Relaxed structures from a DFT study of Si(CH3)3(OC(CH3)(CHC(CH3)(O))) adsorbed on Co(0001)

They can include metastable forms and reference structures, such as a clean host or a free molecule. Learned potentials proposed many of the starting structures, and made any amorphous part.

A slab (C8Co100H16O2Si, net moment 164.2 μB), relaxed in rev-vdW-DF2 with the first 50 atoms held:
127
Lattice="12.3913 0 0 -6.1956 10.7311 0 0 0 25" pbc="T T F"
Co 0 1.431 6
Co 2.478 1.431 6
Co 4.956 1.431 6
Co 7.435 1.431 6
Co 9.913 1.431 6
Co -1.239 3.577 6
Co 1.239 3.577 6
Co 3.717 3.577 6
Co 6.196 3.577 6
Co 8.674 3.577 6
Co -2.478 5.723 6
Co 0 5.723 6
Co 2.478 5.723 6
Co 4.957 5.723 6
Co 7.435 5.723 6
Co -3.717 7.87 6
Co -1.239 7.87 6
Co 1.239 7.87 6
Co 3.717 7.87 6
Co 6.196 7.87 6
Co -4.957 10.016 6
Co -2.478 10.016 6
Co 0 10.016 6
Co 2.478 10.016 6
Co 4.957 10.016 6
Co 1.239 0.715 8.001
Co 3.717 0.715 8.001
Co 6.196 0.715 8.001
Co 8.674 0.715 8.001
Co 11.152 0.715 8.001
Co 0 2.862 8.001
Co 2.478 2.862 8.001
Co 4.957 2.862 8.001
Co 7.435 2.862 8.001
Co 9.913 2.862 8.001
Co -1.239 5.008 8.001
Co 1.239 5.008 8.001
Co 3.717 5.008 8.001
Co 6.196 5.008 8.001
Co 8.674 5.008 8.001
Co -2.478 7.154 8.001
Co 0 7.154 8.001
Co 2.478 7.154 8.001
Co 4.957 7.154 8.001
Co 7.435 7.154 8.001
Co -3.717 9.3 8.001
Co -1.239 9.3 8.001
Co 1.239 9.3 8.001
Co 3.717 9.3 8.001
Co 6.196 9.3 8.001
Co 0.004 1.435 10.03
Co 2.484 1.438 10.041
Co 4.96 1.436 10.039
Co -1.24 3.574 10.038
Co 1.244 3.579 10.036
Co 3.721 3.581 10.04
Co 6.196 3.578 10.04
Co 8.672 3.577 10.045
Co -2.483 5.721 10.044
Co -0.005 5.72 10.035
Co 2.48 5.737 10.043
Co 7.434 5.723 10.043
Co -3.723 7.872 10.039
Co -1.247 7.868 10.03
Co 1.242 7.877 10.021
Co -4.948 10.022 10.03
Co -2.477 10.022 10.032
Co 0.015 10.011 10.048
Co 4.952 10.013 10.032
Co 7.449 1.425 10.058
Co 9.896 1.423 10.058
Co 4.957 5.737 10.059
Co 3.706 7.863 10.09
Co 6.181 7.864 10.059
Co 2.469 10.008 10.093
Co 6.266 9.332 11.949
Co 1.261 0.734 11.975
Co 3.717 0.725 11.978
Co 6.176 0.723 11.957
Co 11.191 0.748 11.952
Co 0.006 2.875 11.976
Co 2.48 2.868 11.983
Co 4.96 2.871 11.984
Co 7.433 2.867 11.984
Co 9.912 2.873 11.979
Co -1.251 5.002 11.985
Co 1.223 4.994 11.968
Co 3.705 4.996 11.967
Co 6.193 5.012 11.982
Co 8.669 5.006 11.991
Co -2.49 7.148 11.981
Co -0.04 7.133 11.956
Co 7.445 7.151 11.981
Co -3.705 9.303 11.982
Co -1.269 9.296 11.953
Co 3.799 9.336 12.011
Co 8.685 0.705 12.072
Co 2.399 7.121 12.061
Co 4.985 7.16 12.081
Co 1.178 9.287 12.076
O 4.113 8.17 13.637
C 2.961 7.517 13.965
C 1.697 8.244 13.955
C 1.444 9.685 13.987
O 2.554 10.573 14.101
H 11.364 1.562 14.44
H 0.868 7.659 14.375
H 6.153 0.45 14.503
H 3.952 5.712 14.61
H -0.624 9.498 14.603
C 0.242 10.152 14.784
H 5.564 10.591 14.819
C 3.121 6.362 14.924
H 2.203 5.76 14.979
C 11.244 0.76 15.19
H 8.537 2.677 15.229
Si 9.457 0.41 15.566
H 3.35 6.746 15.935
H 0.454 10.143 15.869
H -0.632 1.095 16.106
C 8.556 1.966 16.072
H 7.518 1.779 16.38
H 3.812 8.934 16.534
C 3.167 9.771 16.84
H 9.077 2.455 16.91
H 2.155 9.382 17.019
H 3.55 10.151 17.8

A slab (C8Co100H16O2Si, net moment 164.1 μB), relaxed in rev-vdW-DF2 with the first 50 atoms held:
127
Lattice="12.3913 0 0 -6.1956 10.7311 0 0 0 25" pbc="T T F"
Co 0 1.431 6
Co 2.478 1.431 6
Co 4.956 1.431 6
Co 7.435 1.431 6
Co 9.913 1.431 6
Co -1.239 3.577 6
Co 1.239 3.577 6
Co 3.717 3.577 6
Co 6.196 3.577 6
Co 8.674 3.577 6
Co -2.478 5.723 6
Co 0 5.723 6
Co 2.478 5.723 6
Co 4.957 5.723 6
Co 7.435 5.723 6
Co -3.717 7.87 6
Co -1.239 7.87 6
Co 1.239 7.87 6
Co 3.717 7.87 6
Co 6.196 7.87 6
Co -4.957 10.016 6
Co -2.478 10.016 6
Co 0 10.016 6
Co 2.478 10.016 6
Co 4.957 10.016 6
Co 1.239 0.715 8.001
Co 3.717 0.715 8.001
Co 6.196 0.715 8.001
Co 8.674 0.715 8.001
Co 11.152 0.715 8.001
Co 0 2.862 8.001
Co 2.478 2.862 8.001
Co 4.957 2.862 8.001
Co 7.435 2.862 8.001
Co 9.913 2.862 8.001
Co -1.239 5.008 8.001
Co 1.239 5.008 8.001
Co 3.717 5.008 8.001
Co 6.196 5.008 8.001
Co 8.674 5.008 8.001
Co -2.478 7.154 8.001
Co 0 7.154 8.001
Co 2.478 7.154 8.001
Co 4.957 7.154 8.001
Co 7.435 7.154 8.001
Co -3.717 9.3 8.001
Co -1.239 9.3 8.001
Co 1.239 9.3 8.001
Co 3.717 9.3 8.001
Co 6.196 9.3 8.001
Co 0.002 1.433 10.039
Co 7.428 1.438 10.021
Co 9.918 1.43 10.03
Co -1.244 3.584 10.033
Co 1.227 3.584 10.03
Co 3.718 3.575 10.03
Co 8.656 3.572 10.048
Co -2.485 5.728 10.039
Co -0.009 5.73 10.041
Co 2.471 5.728 10.03
Co -3.721 7.87 10.04
Co -1.246 7.873 10.04
Co 1.231 7.872 10.036
Co 3.716 7.867 10.037
Co 6.195 7.87 10.045
Co -4.958 10.016 10.043
Co -0.006 10.029 10.043
Co 2.48 10.013 10.035
Co 4.959 10.014 10.044
Co 2.49 1.425 10.058
Co 4.965 1.424 10.089
Co 6.2 3.57 10.093
Co 4.97 5.715 10.058
Co 7.418 5.718 10.057
Co -2.482 10.03 10.058
Co 2.404 2.892 11.948
Co 1.226 0.712 11.981
Co 8.709 0.696 11.954
Co 11.16 0.71 11.98
Co -0.017 2.864 11.981
Co 4.871 2.896 12.01
Co 9.938 2.858 11.954
Co -1.243 5.018 11.979
Co 1.213 5.027 11.974
Co 3.674 5.039 11.951
Co 8.689 5.017 11.958
Co -2.486 7.163 11.985
Co -0.007 7.161 11.984
Co 2.469 7.168 11.974
Co 4.954 7.166 11.978
Co 7.433 7.159 11.985
Co -3.72 9.304 11.983
Co -1.233 9.288 11.967
Co 1.249 9.287 11.967
Co 3.724 9.295 11.984
Co 6.197 9.298 11.991
Co 3.686 0.721 12.083
Co 6.271 0.682 12.061
Co 7.491 2.849 12.075
Co 6.18 4.998 12.073
O 4.555 1.731 13.636
C 5.708 1.076 13.962
C 6.973 1.802 13.951
C 7.228 3.244 13.987
O 6.117 4.131 14.1
H 7.801 1.216 14.371
H 3.491 5.826 14.425
H 8.716 4.737 14.503
H 9.294 3.053 14.608
H -1.477 9.999 14.601
C 8.429 3.709 14.785
H 3.105 4.125 14.819
C -0.648 10.651 14.92
H 0.271 10.052 14.979
C 3.615 5.032 15.183
H 6.305 6.97 15.226
Si 5.403 4.695 15.564
H 5.311 0.303 15.93
H 8.213 3.704 15.87
H 3.095 5.373 16.095
C 6.293 6.258 16.068
H 7.334 6.079 16.373
H 4.869 2.485 16.53
C 5.504 3.328 16.84
H 5.771 6.742 16.909
H 6.518 2.95 17.027
H 5.109 3.705 17.797

A slab (C8Co100H16O2Si, net moment 164 μB), relaxed in rev-vdW-DF2 with the first 50 atoms held:
127
Lattice="12.3913 0 0 -6.1956 10.7311 0 0 0 25" pbc="T T F"
Co 0 1.431 6
Co 2.478 1.431 6
Co 4.956 1.431 6
Co 7.435 1.431 6
Co 9.913 1.431 6
Co -1.239 3.577 6
Co 1.239 3.577 6
Co 3.717 3.577 6
Co 6.196 3.577 6
Co 8.674 3.577 6
Co -2.478 5.723 6
Co 0 5.723 6
Co 2.478 5.723 6
Co 4.957 5.723 6
Co 7.435 5.723 6
Co -3.717 7.87 6
Co -1.239 7.87 6
Co 1.239 7.87 6
Co 3.717 7.87 6
Co 6.196 7.87 6
Co -4.957 10.016 6
Co -2.478 10.016 6
Co 0 10.016 6
Co 2.478 10.016 6
Co 4.957 10.016 6
Co 1.239 0.715 8.001
Co 3.717 0.715 8.001
Co 6.196 0.715 8.001
Co 8.674 0.715 8.001
Co 11.152 0.715 8.001
Co 0 2.862 8.001
Co 2.478 2.862 8.001
Co 4.957 2.862 8.001
Co 7.435 2.862 8.001
Co 9.913 2.862 8.001
Co -1.239 5.008 8.001
Co 1.239 5.008 8.001
Co 3.717 5.008 8.001
Co 6.196 5.008 8.001
Co 8.674 5.008 8.001
Co -2.478 7.154 8.001
Co 0 7.154 8.001
Co 2.478 7.154 8.001
Co 4.957 7.154 8.001
Co 7.435 7.154 8.001
Co -3.717 9.3 8.001
Co -1.239 9.3 8.001
Co 1.239 9.3 8.001
Co 3.717 9.3 8.001
Co 6.196 9.3 8.001
Co 0.001 1.432 10.037
Co 2.481 1.437 10.045
Co 4.955 1.438 10.042
Co -1.238 3.574 10.038
Co 1.242 3.575 10.04
Co 6.193 3.574 10.033
Co 8.673 3.579 10.041
Co -2.477 5.725 10.04
Co -0.003 5.721 10.026
Co 7.437 5.727 10.034
Co -3.721 7.875 10.04
Co -1.25 7.875 10.035
Co 1.237 7.869 10.022
Co 3.722 7.871 10.046
Co 6.189 7.867 10.035
Co -4.957 10.019 10.037
Co -2.482 10.022 10.045
Co -0.005 10.019 10.041
Co 4.942 10.009 10.045
Co 7.448 1.422 10.061
Co 9.898 1.425 10.056
Co 3.716 3.595 10.063
Co 2.488 5.728 10.06
Co 4.954 5.726 10.072
Co 2.476 10.023 10.067
Co -0.048 7.133 11.949
Co 1.25 0.723 11.982
Co 3.716 0.724 11.987
Co 6.183 0.718 11.973
Co 11.184 0.728 11.956
Co 0.002 2.862 11.984
Co 2.479 2.868 11.99
Co 4.959 2.867 11.985
Co 7.437 2.862 11.975
Co 9.924 2.879 11.972
Co -1.244 5.004 11.981
Co 1.214 4.993 11.96
Co 6.242 4.98 11.965
Co 8.684 5.013 11.982
Co 5.004 7.145 12.037
Co -2.489 7.155 11.986
Co 2.404 7.165 11.987
Co 7.442 7.152 11.973
Co -3.722 9.303 11.986
Co -1.26 9.298 11.978
Co 1.191 9.285 11.977
Co 3.723 9.336 12.041
Co 6.21 9.305 11.956
Co 8.687 0.732 12.083
Co 3.734 5.006 12.078
O 3.952 6.531 13.649
C 2.599 8.569 13.759
C 2.771 7.12 13.95
H 1.566 8.893 14.024
C 3.588 9.633 13.98
O 9.166 0.186 14.182
H 5.348 8.514 14.528
H 6.032 0.481 14.573
H 7.854 3.041 14.586
H 1.864 5.315 14.698
C 4.804 9.414 14.848
H 5.483 10.276 14.775
C 1.904 6.389 14.937
H 0.88 6.79 14.944
H 9.486 2.966 15.291
C 8.443 2.64 15.428
C 6.534 0.215 15.519
Si 8.315 0.786 15.552
H 0.23 9.86 15.662
H 4.521 9.276 15.905
H 2.333 6.501 15.951
H 5.981 0.712 16.334
H 8.055 3.1 16.352
C 9.108 0.189 17.142
H 10.164 0.48 17.225
H 2.835 9.83 17.273
H 8.565 0.656 17.98

A slab (C8Co100H16O2Si, net moment 164.1 μB), relaxed in rev-vdW-DF2 with the first 50 atoms held:
127
Lattice="12.3913 0 0 -6.1956 10.7311 0 0 0 25" pbc="T T F"
Co 0 1.431 6
Co 2.478 1.431 6
Co 4.956 1.431 6
Co 7.435 1.431 6
Co 9.913 1.431 6
Co -1.239 3.577 6
Co 1.239 3.577 6
Co 3.717 3.577 6
Co 6.196 3.577 6
Co 8.674 3.577 6
Co -2.478 5.723 6
Co 0 5.723 6
Co 2.478 5.723 6
Co 4.957 5.723 6
Co 7.435 5.723 6
Co -3.717 7.87 6
Co -1.239 7.87 6
Co 1.239 7.87 6
Co 3.717 7.87 6
Co 6.196 7.87 6
Co -4.957 10.016 6
Co -2.478 10.016 6
Co 0 10.016 6
Co 2.478 10.016 6
Co 4.957 10.016 6
Co 1.239 0.715 8.001
Co 3.717 0.715 8.001
Co 6.196 0.715 8.001
Co 8.674 0.715 8.001
Co 11.152 0.715 8.001
Co 0 2.862 8.001
Co 2.478 2.862 8.001
Co 4.957 2.862 8.001
Co 7.435 2.862 8.001
Co 9.913 2.862 8.001
Co -1.239 5.008 8.001
Co 1.239 5.008 8.001
Co 3.717 5.008 8.001
Co 6.196 5.008 8.001
Co 8.674 5.008 8.001
Co -2.478 7.154 8.001
Co 0 7.154 8.001
Co 2.478 7.154 8.001
Co 4.957 7.154 8.001
Co 7.435 7.154 8.001
Co -3.717 9.3 8.001
Co -1.239 9.3 8.001
Co 1.239 9.3 8.001
Co 3.717 9.3 8.001
Co 6.196 9.3 8.001
Co 2.472 1.438 10.021
Co 4.962 1.43 10.03
Co 7.437 1.433 10.039
Co -1.239 3.575 10.03
Co 3.699 3.572 10.048
Co 6.19 3.584 10.033
Co 8.661 3.584 10.03
Co -2.486 5.728 10.03
Co 4.95 5.728 10.039
Co 7.426 5.73 10.041
Co -3.725 7.872 10.036
Co -1.24 7.867 10.037
Co 1.238 7.87 10.045
Co 3.714 7.87 10.04
Co 6.189 7.873 10.04
Co -4.962 10.029 10.043
Co -2.477 10.013 10.035
Co 0.002 10.014 10.044
Co 2.476 10.016 10.043
Co 0.009 1.424 10.089
Co 9.924 1.425 10.058
Co 1.244 3.57 10.093
Co 0.013 5.715 10.058
Co 2.461 5.718 10.057
Co 4.953 10.03 10.058
Co 9.839 2.892 11.948
Co 3.753 0.696 11.954
Co 6.203 0.71 11.98
Co 8.66 0.712 11.981
Co -0.086 2.896 12.01
Co 4.981 2.858 11.954
Co 7.418 2.864 11.981
Co -1.282 5.039 11.951
Co 3.732 5.017 11.958
Co 6.191 5.018 11.979
Co 8.648 5.027 11.973
Co -2.488 7.168 11.974
Co -0.003 7.166 11.979
Co 2.476 7.159 11.985
Co 4.948 7.163 11.985
Co 7.428 7.161 11.984
Co -3.707 9.287 11.967
Co -1.232 9.295 11.984
Co 1.241 9.298 11.991
Co 3.715 9.304 11.983
Co 6.202 9.288 11.967
Co 1.314 0.682 12.061
Co 11.121 0.72 12.083
Co 2.535 2.849 12.076
Co 1.223 4.998 12.073
O -0.401 1.73 13.637
C 0.752 1.075 13.962
C 2.017 1.803 13.952
C 2.27 3.245 13.987
O 1.158 4.131 14.1
H 2.845 1.217 14.372
H -1.48 5.809 14.423
H 3.756 4.74 14.502
H 4.336 3.057 14.609
H 5.961 9.998 14.601
C 3.47 3.712 14.786
H -1.855 4.107 14.824
C -5.603 10.65 14.92
H -4.683 10.052 14.979
C -1.35 5.018 15.183
H 1.328 6.972 15.221
Si 0.441 4.693 15.563
H 0.356 0.302 15.93
H 3.254 3.709 15.87
H -1.87 5.359 16.095
C 1.322 6.261 16.064
H 2.365 6.088 16.366
H -0.08 2.481 16.534
C 0.549 3.329 16.842
H 0.799 6.744 16.905
H 1.565 2.958 17.032
H 0.15 3.706 17.797
